Relaxed structures from a DFT study of N on O's site next to N on O's site in Ga2O3 (C2/m); on the O site with 3 Ga at a mean 1.87 Å and the O site with 3 Ga at a mean 1.87 Å

They can include metastable forms, forms that only their symmetry keeps from distorting, and reference structures, such as a clean host or a free molecule. Many lattices were held, and may come from another functional. Learned potentials proposed many of the starting structures, and made any amorphous part.

A supercell with the defect (68 Ga, 2 N and 100 O atoms, charge -1, net moment 1 μB), relaxed in HSE06:
170
Lattice="-3.3507 -4.5598 -11.2842 -1.3888 -12.1593 5.641 -10.8679 6.0797 -5.6454" pbc="T T T"
Ga -13.524 1.51 -15.285
O -13.063 -4.563 -13.493
O -13.073 -1.53 -13.5
O -13.097 1.495 -13.51
Ga -10.181 -3.039 -12.947
Ga -10.182 -0.003 -12.949
O -9.19 -4.555 -12.653
O -9.193 -1.523 -12.656
Ga -13.398 -6.085 -12.329
Ga -13.413 -3.045 -12.335
Ga -13.421 -0.011 -12.337
O -5.384 -4.562 -11.653
O -11.521 -3.045 -11.651
O -11.528 -0.026 -11.659
O -11.514 -6.078 -11.64
O -13.563 -7.601 -10.921
O -7.442 -6.078 -10.916
O -13.574 -4.562 -10.926
O -7.44 -3.045 -10.915
O -13.582 -1.533 -10.928
Ga -11.692 1.518 -10.254
Ga -11.689 -10.633 -10.228
Ga -11.687 -7.601 -10.201
Ga -5.552 -6.083 -10.242
Ga -11.682 -4.566 -10.224
Ga -5.545 -3.042 -10.243
Ga -11.684 -1.523 -10.247
O -9.77 -7.599 -9.874
O -3.64 -6.09 -9.939
O -9.766 -4.561 -9.912
O -9.771 -1.529 -9.911
O -9.783 1.492 -9.912
Ga -8.777 -9.123 -9.606
Ga -8.774 -6.077 -9.605
Ga -8.779 -3.044 -9.614
Ga -8.783 -0.007 -9.625
O -12.034 -12.162 -9.084
O -12.023 -9.129 -9.061
O -5.89 -7.605 -9.088
O -12.019 -6.07 -9.061
O -5.877 -4.561 -9.084
O -12.027 -3.037 -9.083
O -5.879 -1.526 -9.079
O -12.036 -0.008 -9.088
O -12.072 3.022 -9.083
O -8.277 -9.137 -7.85
O -8.318 -12.165 -7.846
O -8.275 -6.061 -7.849
O -8.311 -3.032 -7.844
O -8.32 -0.003 -7.85
Ga -5.435 -10.652 -7.312
Ga -11.543 -9.109 -7.263
Ga -5.463 -7.611 -7.306
Ga -11.54 -6.087 -7.263
Ga -5.431 -4.563 -7.307
Ga -11.565 -3.033 -7.308
Ga -5.429 -1.522 -7.303
Ga -11.568 0.004 -7.318
Ga -11.572 3.038 -7.327
O -10.577 4.56 -7.058
O -4.439 -12.169 -7.024
O -10.569 -10.664 -7.02
O -4.457 -9.125 -7.024
O -4.465 -6.097 -7.023
O -10.564 -4.532 -7.02
O -4.443 -3.042 -7.017
O -10.576 -1.51 -7.021
O -10.581 1.522 -7.021
N -10.575 -7.599 -6.828
Ga -8.669 -13.677 -6.684
Ga -8.659 -10.639 -6.681
Ga -8.679 -7.599 -6.682
Ga -8.655 -4.557 -6.678
Ga -2.534 -3.055 -6.704
Ga -8.663 -1.516 -6.685
Ga -8.664 1.526 -6.708
O -6.77 -13.692 -6.01
O -6.755 -10.676 -6.007
O -12.96 -9.202 -6.035
O -6.791 -7.603 -6.004
O -12.957 -5.996 -6.034
O -6.75 -4.526 -6.001
O -6.765 -1.506 -6.004
O -6.773 1.523 -6.006
O -8.824 -12.185 -5.273
O -8.778 -9.203 -5.257
O -8.776 -5.997 -5.257
O -2.729 -4.593 -5.285
O -8.819 -3.014 -5.273
O -2.688 -1.517 -5.283
O -8.826 0.006 -5.281
O -8.833 3.039 -5.292
Ga -6.932 -12.166 -4.6
Ga -6.947 -9.129 -4.586
Ga -13.057 -7.6 -4.609
Ga -6.945 -6.064 -4.583
Ga -6.926 -3.029 -4.595
Ga -6.934 0.005 -4.598
Ga -6.949 3.045 -4.603
N -11.161 -7.6 -4.463
O -5.024 -15.203 -4.28
O -5.021 -12.169 -4.278
O -5.035 -9.116 -4.284
O -5.036 -6.078 -4.27
O -11.167 -4.534 -4.272
O -5.014 -3.023 -4.264
O -11.154 -1.517 -4.276
O -5.021 0.005 -4.262
O -11.157 1.515 -4.279
Ga -4.035 -13.686 -3.983
Ga -4.053 -10.638 -3.991
Ga -10.196 -9.112 -4.028
Ga -4.05 -7.598 -3.983
Ga -10.193 -6.09 -4.028
Ga -4.048 -4.557 -3.98
Ga -10.164 -3.037 -3.983
Ga -4.016 -1.508 -3.98
Ga -10.166 -0.001 -3.985
Ga -10.169 3.034 -3.992
O -7.251 -10.658 -3.427
O -7.276 -7.597 -3.435
O -7.25 -4.534 -3.422
O -7.273 -1.509 -3.432
O -7.284 1.523 -3.439
O -3.591 -13.682 -2.211
O -3.617 -10.621 -2.219
O -9.717 -9.129 -2.23
O -3.6 -7.593 -2.208
O -9.713 -6.07 -2.231
O -3.602 -4.558 -2.202
O -9.702 -3.037 -2.208
O -3.589 -1.515 -2.198
O -3.594 1.525 -2.199
Ga -6.815 -10.641 -1.655
Ga -6.833 -7.593 -1.663
Ga -6.827 -1.514 -1.656
Ga -6.823 -4.55 -1.647
O -5.833 -12.162 -1.362
O -5.847 -9.11 -1.368
O -5.844 -6.075 -1.365
O -11.964 -4.562 -1.38
O -5.839 -3.03 -1.348
Ga -3.921 -12.15 -1.06
Ga -10.048 -7.598 -1.09
Ga -10.047 -4.566 -1.063
Ga -3.936 -9.113 -1.046
Ga -3.934 -6.077 -1.044
Ga -3.927 -3.037 -1.045
Ga -3.927 0.003 -1.043
O -2.044 -9.094 -0.373
O -8.172 -7.597 -0.37
O -2.039 -6.074 -0.372
O -8.164 -4.557 -0.355
O -2.037 -3.041 -0.371
O -10.221 -6.082 0.348
O -4.113 -10.603 0.361
O -4.098 -7.586 0.364
O -4.095 -4.558 0.366
Ga -2.209 -10.639 1.035
Ga -2.199 -7.602 1.038
Ga -2.201 -4.563 1.041
O -6.429 -9.11 1.378
O -6.421 -6.078 1.373
Ga -5.433 -10.627 1.666
Ga -5.433 -7.595 1.667
O -2.591 -12.141 2.205
O -2.55 -9.114 2.201
O -2.534 -6.084 2.197
Ga -2.091 -12.156 3.96
Ga -2.085 -9.124 3.971
